Relaxed crystal structures

NaOH (Ama2), relaxed in r2SCAN+rVV10:
{"group": "Ama2", "cell": {"a": 6.158, "b": 6.145, "c": 2.941}, "sites": [["Na", "4a", 0, 0, 0], ["O", "4b", 0.25, 0.3118, -0.0028], ["H", "4b", 0.25, 0.2531, 0.3033]]}

NaOH (Cm), relaxed in r2SCAN+rVV10:
{"group": "Cm", "cell": {"a": 5.675, "b": 4.075, "c": 2.982, "beta": 123.63}, "sites": [["Na", "2a", 0.48, 0, 0.5], ["O", "2a", -0.0239, 0, -0.0845], ["H", "2a", -0.0028, 0, 0.2597]]}

NaOH·2H2O (Pmn21), relaxed in r2SCAN+rVV10:
{"group": "Pmn2_1", "cell": {"a": 4.661, "b": 4.438, "c": 7.853}, "sites": [["Na", "2a", 0, 0.07, 0], ["O", "2a", 0, 0.4414, 0.2323], ["O", "2a", 0, 0.5794, 0.8824], ["O", "2a", 0, 0.9311, 0.4291], ["H", "2a", 0, 0.1046, 0.3513], ["H", "2a", 0, 0.5193, 0.117], ["H", "2a", 0, 0.7484, 0.3541], ["H", "4b", 0.1757, 0.5706, 0.8091]]}

NaOH·4H2O (Imm2), relaxed in r2SCAN+rVV10:
{"group": "Imm2", "cell": {"a": 4.384, "b": 4.567, "c": 13.252}, "sites": [["Na", "2a", 0, 0, 0], ["O", "2b", 0, 0.5, 0.0091], ["H", "2b", 0, 0.5, 0.0818], ["O", "2b", 0, 0.5, 0.5761], ["H", "4d", 0, 0.3274, 0.6205], ["O", "2a", 0, 0, 0.693], ["H", "4c", 0.1798, 0, 0.738], ["O", "2b", 0, 0.5, 0.3104], ["H", "4d", 0, 0.3184, 0.3528], ["O", "2a", 0, 0, 0.4103], ["H", "4c", 0.1865, 0, 0.4561]]}

NaOH·2H2O (Pmm2), relaxed in r2SCAN+rVV10:
{"group": "Pmm2", "cell": {"a": 4.305, "b": 4.579, "c": 3.86}, "sites": [["Na", "1a", 0, 0, 0], ["O", "1b", 0, 0.5, 0.0136], ["H", "1b", 0, 0.5, 0.2631], ["O", "1c", 0.5, 0, 0.2896], ["H", "2h", 0.5, 0.177, 0.4379], ["O", "1d", 0.5, 0.5, 0.6622], ["H", "2f", 0.3132, 0.5, 0.8233]]}
